Relaxed structures from a DFT study of a free-standing (101) film of 12 cation layers cut from polar orthorhombic (Pca21) HfO2; polar axis c, with 3 H2O taken up on each face and 1 × (H⁺ taken off on the positive face and H⁺ added on the negative face) per 36 Å² cell

They can include metastable forms, forms that only their symmetry keeps from distorting, and reference structures, such as a clean host or a free molecule. Many lattices were held, and may come from another functional. Learned potentials proposed many of the starting structures, and made any amorphous part.

A film (12 H, 24 Hf and 54 O atoms), relaxed in r2SCAN+rVV10:
90
Lattice="5.0147 0 0 0 7.2581 0 0 0 40.4" pbc="T T F"
H 1.388 0.693 7.005
H 1.539 5.187 7.148
O 1.434 4.317 7.555
O 1.653 0.037 7.655
H 3.841 0.796 8.365
H 4.092 3.038 8.624
H 3.298 5.803 8.699
O 4.335 0.891 9.188
O 4.338 3.48 9.446
Hf 1.306 4.086 9.495
O 2.721 5.764 9.468
Hf 1.269 0.282 9.634
O 2.035 2.183 9.564
O 0.364 5.798 10.323
Hf 3.616 2.147 11.049
O 2.654 0.181 11.33
O 2.352 3.963 11.317
O 0.348 1.207 11.422
Hf 3.706 5.566 11.467
O 4.728 3.822 12.057
Hf 1.357 0.334 13.011
O 2.77 2.045 13.026
O 4.665 6.478 13.114
Hf 1.368 3.678 13.224
O 2.321 5.584 13.194
O 0.43 1.982 14.043
Hf 3.686 5.693 14.823
O 2.325 0.183 14.892
O 0.385 4.608 14.914
Hf 3.693 1.822 15.038
O 2.74 3.696 14.98
O 4.66 0.082 15.793
Hf 1.355 3.808 16.608
O 4.653 2.735 16.743
O 2.724 5.55 16.698
O 2.313 1.823 16.796
Hf 1.36 7.196 16.857
O 0.381 5.455 17.597
Hf 3.682 1.933 18.429
O 0.384 0.848 18.546
O 2.307 3.672 18.508
O 2.73 7.196 18.608
Hf 3.683 5.309 18.667
O 4.649 3.577 19.421
Hf 1.355 0.051 20.239
O 2.725 1.79 20.319
O 2.308 5.318 20.42
O 4.655 6.225 20.358
Hf 1.357 3.432 20.478
O 0.382 1.695 21.224
Hf 3.683 5.428 22.051
O 2.31 7.17 22.133
O 2.728 3.436 22.231
O 0.383 4.345 22.171
Hf 3.681 1.55 22.287
O 4.653 7.074 23.038
Hf 1.355 3.551 23.864
O 2.725 5.287 23.94
O 2.299 1.563 24.044
O 4.656 2.459 23.976
Hf 1.359 6.926 24.102
O 0.379 5.193 24.847
Hf 3.683 1.676 25.664
O 0.363 0.556 25.803
O 2.318 3.423 25.758
O 2.732 6.938 25.843
Hf 3.685 5.051 25.917
O 4.659 3.308 26.657
O 2.66 1.518 27.515
Hf 1.349 7.051 27.483
O 2.234 5.115 27.626
Hf 1.382 3.177 27.737
O 4.632 5.925 27.657
O 0.353 1.439 28.504
O 2.849 3.254 29.284
Hf 3.563 5.209 29.291
O 0.394 4.154 29.441
O 2.368 6.971 29.401
Hf 3.637 1.354 29.481
H 0.643 6.825 30.202
H 0.657 3.748 30.274
O 4.691 6.816 30.337
O 3.765 2.074 31.395
O 3.21 4.656 31.425
H 3.376 3.67 31.555
H 4.594 6.764 31.958
H 3.993 1.497 32.133
H 3.592 5.179 32.162
O 4.336 6.645 32.916
H 0.147 6.524 33.395

A film (12 H, 24 Hf and 54 O atoms), relaxed in r2SCAN+rVV10:
90
Lattice="5.0147 0 0 0 7.2581 0 0 0 40.5" pbc="T T F"
H 0.593 4.164 6.986
H 0.417 0.193 7.28
H 1.238 6.091 7.49
O 1.212 4.595 7.58
O 1.253 7.119 7.626
H 4.16 1.69 8.682
H 3.355 5.861 8.853
O 4.308 0.916 9.239
O 2.014 2.202 9.53
O 2.652 5.799 9.508
Hf 1.21 4.081 9.597
Hf 1.268 0.348 9.827
O 4.375 3.53 9.751
O 0.335 5.888 10.448
Hf 3.632 2.209 11.145
O 2.662 0.2 11.416
O 2.237 3.939 11.401
O 0.388 1.282 11.536
Hf 3.674 5.524 11.553
O 4.614 3.878 12.356
Hf 1.361 0.333 13.134
O 2.765 2.041 13.14
O 4.638 6.52 13.196
O 2.301 5.592 13.273
Hf 1.354 3.676 13.36
O 0.438 1.976 14.173
Hf 3.689 5.694 14.906
O 2.324 0.173 14.997
O 0.4 4.639 15.044
Hf 3.688 1.82 15.143
O 2.737 3.701 15.083
O 4.66 0.077 15.896
Hf 1.36 3.811 16.725
O 4.652 2.741 16.848
O 2.737 5.549 16.8
O 2.315 1.82 16.899
Hf 1.362 7.189 16.964
O 0.396 5.459 17.722
Hf 3.686 1.932 18.535
O 2.313 3.67 18.617
O 0.387 0.849 18.652
O 2.733 7.196 18.715
Hf 3.686 5.31 18.775
O 4.654 3.576 19.528
Hf 1.357 0.05 20.347
O 2.728 1.789 20.428
O 2.311 5.317 20.529
O 4.656 6.226 20.469
Hf 1.359 3.43 20.588
O 0.384 1.693 21.334
Hf 3.684 5.428 22.162
O 2.311 7.169 22.243
O 2.729 3.434 22.342
O 0.384 4.342 22.282
Hf 3.683 1.548 22.397
O 4.653 7.072 23.151
Hf 1.356 3.55 23.976
O 4.657 2.457 24.089
O 2.725 5.286 24.052
O 2.3 1.56 24.157
Hf 1.359 6.924 24.215
O 0.379 5.191 24.959
Hf 3.683 1.674 25.777
O 0.363 0.554 25.917
O 2.318 3.421 25.871
Hf 3.685 5.049 26.031
O 2.731 6.935 25.957
O 4.659 3.305 26.771
O 2.66 1.516 27.63
Hf 1.349 7.048 27.598
O 2.234 5.112 27.741
O 4.632 5.923 27.772
Hf 1.381 3.174 27.852
O 0.352 1.436 28.62
O 2.848 3.251 29.4
Hf 3.563 5.206 29.406
O 2.368 6.968 29.516
Hf 3.636 1.351 29.598
O 0.394 4.151 29.557
H 0.642 6.822 30.318
H 0.66 3.747 30.391
O 4.69 6.813 30.454
O 3.76 2.068 31.514
O 3.209 4.653 31.541
H 3.373 3.666 31.672
H 4.592 6.761 32.076
H 3.986 1.491 32.252
H 3.589 5.175 32.279
O 4.333 6.641 33.034
H 0.143 6.522 33.514

A film (12 H, 24 Hf and 54 O atoms), relaxed in r2SCAN+rVV10:
90
Lattice="5.0147 0 0 0 7.2581 0 0 0 40.6" pbc="T T F"
H 0.795 4.276 7.023
H 1.865 6.367 7.454
O 2.02 0.064 7.679
O 1.339 4.674 7.707
H 2.987 0.203 7.788
H 4.394 1.612 8.675
O 4.501 0.673 8.899
H 3.448 5.742 8.995
Hf 1.261 4.011 9.644
O 2.116 2.124 9.672
O 2.744 5.721 9.653
Hf 1.295 0.26 9.822
O 4.468 3.337 9.767
O 0.37 5.805 10.505
Hf 3.616 2.207 11.255
O 2.68 0.191 11.487
O 0.347 1.187 11.52
O 2.265 3.935 11.485
Hf 3.694 5.536 11.645
O 4.627 3.857 12.407
Hf 1.354 0.332 13.171
O 2.741 2.042 13.222
O 4.646 6.509 13.288
Hf 1.351 3.683 13.433
O 2.303 5.592 13.353
O 0.409 1.964 14.203
Hf 3.678 5.695 14.989
O 2.306 0.175 15.063
O 0.386 4.628 15.117
Hf 3.678 1.814 15.215
O 2.727 3.697 15.161
O 4.642 0.08 15.979
Hf 1.349 3.809 16.801
O 4.646 2.734 16.916
O 2.724 5.549 16.876
O 2.305 1.819 16.973
Hf 1.352 7.191 17.034
O 0.384 5.458 17.793
Hf 3.677 1.929 18.606
O 0.379 0.848 18.726
O 2.305 3.668 18.69
Hf 3.677 5.309 18.848
O 2.724 7.195 18.786
O 4.646 3.573 19.599
Hf 1.349 0.048 20.418
O 2.72 1.787 20.499
O 4.647 6.225 20.54
O 2.302 5.315 20.6
Hf 1.351 3.427 20.659
O 0.377 1.692 21.406
Hf 3.676 5.425 22.233
O 2.302 7.166 22.313
O 2.721 3.432 22.412
O 0.376 4.341 22.352
Hf 3.674 1.545 22.468
O 4.644 7.07 23.222
Hf 1.347 3.547 24.045
O 2.717 5.283 24.122
O 2.291 1.558 24.226
O 4.648 2.456 24.158
Hf 1.351 6.921 24.284
O 0.371 5.188 25.029
Hf 3.675 1.671 25.846
O 2.31 3.418 25.94
O 0.355 0.552 25.986
O 2.724 6.933 26.026
Hf 3.676 5.046 26.1
O 4.65 3.303 26.84
O 2.653 1.514 27.698
Hf 1.341 7.046 27.666
O 2.226 5.11 27.809
O 4.624 5.921 27.84
Hf 1.374 3.172 27.921
O 0.345 1.434 28.688
O 2.841 3.249 29.469
Hf 3.556 5.203 29.474
O 0.386 4.149 29.625
O 2.36 6.966 29.584
Hf 3.629 1.349 29.665
H 0.636 6.82 30.384
H 0.651 3.745 30.458
O 4.684 6.811 30.519
O 3.76 2.068 31.579
O 3.205 4.651 31.61
H 3.371 3.664 31.74
H 4.593 6.758 32.142
H 3.99 1.492 32.317
H 3.589 5.173 32.346
O 4.338 6.637 33.101
H 0.149 6.516 33.577

A film (12 H, 24 Hf and 54 O atoms), relaxed in r2SCAN+rVV10:
90
Lattice="5.0147 0 0 0 7.2581 0 0 0 40.6" pbc="T T F"
H 2.384 4.177 7.01
H 0.699 0.886 7.384
O 2.722 3.786 7.82
O 0.256 4.922 7.784
H 0.279 5.921 7.765
H 4.317 4.667 7.853
O 0.591 0.246 8.089
H 4.151 2.961 8.889
Hf 1.548 4.086 9.478
O 4.716 3.075 9.673
O 2.733 5.829 9.651
O 2.346 2.034 9.777
Hf 1.459 0.168 9.909
O 0.368 5.748 10.468
Hf 3.661 2.182 11.37
O 2.32 3.934 11.416
O 0.351 1.065 11.468
O 2.762 0.195 11.618
Hf 3.709 5.565 11.554
O 4.666 3.83 12.323
Hf 1.342 0.304 13.204
O 2.709 2.072 13.251
O 4.671 6.46 13.299
Hf 1.349 3.705 13.406
O 2.311 5.567 13.358
O 0.37 1.955 14.155
Hf 3.68 5.683 14.98
O 2.313 0.174 15.069
O 0.374 4.59 15.109
Hf 3.679 1.816 15.23
O 2.724 3.694 15.176
O 4.656 0.073 15.97
Hf 1.353 3.807 16.802
O 4.654 2.718 16.923
O 2.723 5.55 16.881
O 2.305 1.813 16.985
Hf 1.352 7.186 17.043
O 0.38 5.451 17.789
Hf 3.679 1.925 18.616
O 0.377 0.838 18.734
O 2.308 3.667 18.696
O 2.725 7.191 18.797
Hf 3.678 5.306 18.852
O 4.65 3.57 19.603
Hf 1.351 0.045 20.428
O 2.722 1.785 20.508
O 4.652 6.218 20.547
O 2.305 5.312 20.609
Hf 1.353 3.426 20.666
O 0.378 1.689 21.412
Hf 3.68 5.422 22.24
O 2.307 7.164 22.322
O 2.725 3.43 22.421
O 0.379 4.337 22.36
Hf 3.678 1.544 22.477
O 4.65 7.067 23.228
Hf 1.352 3.545 24.054
O 2.721 5.281 24.131
O 2.296 1.556 24.235
O 4.653 2.452 24.167
Hf 1.355 6.92 24.293
O 0.375 5.186 25.037
Hf 3.68 1.67 25.855
O 2.315 3.417 25.949
O 0.359 0.549 25.995
O 2.728 6.931 26.035
Hf 3.681 5.044 26.109
O 4.656 3.301 26.849
O 2.657 1.512 27.708
Hf 1.346 7.044 27.675
O 2.231 5.108 27.819
O 4.629 5.919 27.849
Hf 1.378 3.17 27.93
O 0.349 1.432 28.697
O 2.846 3.247 29.478
Hf 3.561 5.202 29.484
O 0.391 4.147 29.635
O 2.365 6.964 29.594
Hf 3.634 1.347 29.675
H 0.64 6.818 30.395
H 0.656 3.742 30.468
O 4.688 6.809 30.531
O 3.761 2.066 31.59
O 3.208 4.649 31.619
H 3.373 3.662 31.749
H 4.591 6.757 32.153
H 3.988 1.489 32.328
H 3.589 5.172 32.356
O 4.332 6.637 33.111
H 0.142 6.517 33.59

A film (12 H, 24 Hf and 54 O atoms), relaxed in r2SCAN+rVV10:
90
Lattice="5.0147 0 0 0 7.2581 0 0 0 39.1" pbc="T T F"
H 2.383 4.196 7.005
H 0.716 0.907 7.375
O 2.72 3.806 7.816
H 4.316 4.692 7.849
O 0.256 4.944 7.78
H 0.283 5.943 7.758
O 0.602 0.267 8.08
H 4.149 2.983 8.883
Hf 1.547 4.108 9.473
O 2.731 5.85 9.648
O 4.714 3.095 9.667
O 2.343 2.057 9.774
Hf 1.458 0.19 9.905
O 0.366 5.771 10.463
Hf 3.66 2.205 11.366
O 2.318 3.956 11.411
O 0.349 1.087 11.464
Hf 3.708 5.587 11.549
O 2.76 0.217 11.614
O 4.665 3.852 12.318
Hf 1.341 0.326 13.199
O 2.708 2.094 13.247
O 4.67 6.481 13.295
Hf 1.348 3.727 13.402
O 2.31 5.589 13.354
O 0.369 1.977 14.15
Hf 3.679 5.705 14.976
O 2.313 0.196 15.065
O 0.372 4.611 15.105
Hf 3.678 1.838 15.226
O 2.722 3.716 15.172
O 4.656 0.095 15.966
Hf 1.352 3.828 16.798
O 4.653 2.739 16.919
O 2.722 5.571 16.876
O 2.304 1.835 16.982
Hf 1.351 7.208 17.039
O 0.379 5.472 17.785
Hf 3.679 1.946 18.612
O 0.377 0.86 18.732
O 2.308 3.688 18.692
Hf 3.677 5.327 18.849
O 2.724 7.212 18.795
O 4.65 3.591 19.6
Hf 1.351 0.066 20.426
O 2.723 1.806 20.505
O 4.653 6.237 20.542
O 2.306 5.332 20.606
Hf 1.353 3.446 20.664
O 0.38 1.71 21.412
Hf 3.682 5.443 22.235
O 2.31 7.185 22.318
O 2.725 3.45 22.419
O 0.38 4.356 22.358
Hf 3.679 1.566 22.476
O 4.654 7.087 23.221
Hf 1.353 3.562 24.053
O 2.724 5.302 24.129
O 2.303 1.572 24.234
O 4.65 2.48 24.17
Hf 1.356 6.941 24.287
O 0.377 5.205 25.031
Hf 3.681 1.689 25.864
O 2.317 3.43 25.948
O 0.363 0.578 25.972
O 2.733 6.949 26.044
Hf 3.682 5.056 26.093
O 4.671 3.326 26.855
O 2.668 1.558 27.723
Hf 1.341 7.071 27.665
O 2.224 5.094 27.817
O 4.635 5.931 27.823
Hf 1.374 3.179 27.95
O 0.323 1.438 28.664
Hf 3.563 5.24 29.435
O 2.362 6.977 29.491
O 2.888 3.256 29.568
Hf 3.631 1.347 29.725
O 0.398 4.192 29.726
H 0.238 3.449 30.381
H 0.507 6.799 30.577
O 4.555 6.758 30.571
H 1.469 4.822 30.876
O 4.954 2.163 31.264
O 2.274 5.075 31.421
H 1.372 1.661 31.513
O 2.35 1.374 31.67
H 2.499 4.235 31.842
H 2.311 0.449 31.948
H 4.478 2.247 32.095

A film (12 H, 24 Hf and 54 O atoms), relaxed in r2SCAN+rVV10:
90
Lattice="5.0147 0 0 0 7.2581 0 0 0 40" pbc="T T F"
H 2.383 4.182 6.994
H 0.707 0.894 7.366
H 0.279 5.928 7.746
O 2.719 3.793 7.805
H 4.314 4.676 7.837
O 0.254 4.929 7.768
O 0.593 0.254 8.07
H 4.147 2.968 8.872
Hf 1.545 4.093 9.461
O 2.729 5.836 9.635
O 4.712 3.081 9.656
O 2.341 2.042 9.761
Hf 1.455 0.175 9.893
O 0.364 5.756 10.451
Hf 3.657 2.19 11.354
O 2.316 3.942 11.399
O 0.347 1.072 11.451
Hf 3.705 5.573 11.537
O 2.758 0.203 11.601
O 4.662 3.838 12.305
Hf 1.337 0.312 13.187
O 2.704 2.08 13.234
O 2.307 5.575 13.341
O 4.667 6.467 13.282
Hf 1.345 3.713 13.389
O 0.365 1.963 14.137
Hf 3.675 5.69 14.963
O 2.308 0.182 15.052
O 0.369 4.597 15.091
Hf 3.674 1.824 15.212
O 2.718 3.702 15.158
O 4.651 0.081 15.952
Hf 1.347 3.814 16.784
O 4.648 2.726 16.905
O 2.717 5.557 16.863
O 2.299 1.821 16.967
Hf 1.346 7.194 17.025
O 0.374 5.458 17.771
Hf 3.673 1.933 18.597
O 0.371 0.846 18.715
O 2.302 3.675 18.677
Hf 3.671 5.315 18.834
O 2.718 7.2 18.779
O 4.644 3.579 19.584
Hf 1.344 0.053 20.409
O 2.716 1.794 20.489
O 4.645 6.226 20.528
Hf 1.347 3.435 20.648
O 2.298 5.321 20.59
O 0.372 1.698 21.393
Hf 3.673 5.431 22.221
O 0.372 4.346 22.342
O 2.3 7.174 22.303
O 2.718 3.439 22.402
Hf 3.672 1.553 22.457
O 4.643 7.077 23.207
Hf 1.345 3.555 24.036
O 4.646 2.462 24.146
O 2.715 5.291 24.111
O 2.289 1.566 24.217
Hf 1.349 6.929 24.271
O 0.368 5.197 25.016
Hf 3.674 1.682 25.836
O 2.308 3.429 25.933
O 0.35 0.556 25.971
O 2.721 6.94 26.015
Hf 3.677 5.054 26.09
O 4.653 3.312 26.825
Hf 1.339 7.056 27.649
O 2.649 1.522 27.686
O 2.222 5.12 27.806
O 4.621 5.929 27.83
Hf 1.374 3.184 27.916
O 0.34 1.445 28.662
O 2.838 3.253 29.464
Hf 3.549 5.223 29.468
O 0.373 4.159 29.631
O 2.346 6.978 29.578
Hf 3.636 1.35 29.652
H 0.625 6.888 30.303
H 0.5 3.641 30.436
O 4.684 6.83 30.498
O 3.916 2.137 31.528
H 3.309 3.747 31.722
O 3.211 4.735 31.652
H 0.328 6.014 31.97
H 2.337 5.004 32.05
H 4.277 1.548 32.196
O 0.876 5.551 32.643
H 0.264 4.904 33.006
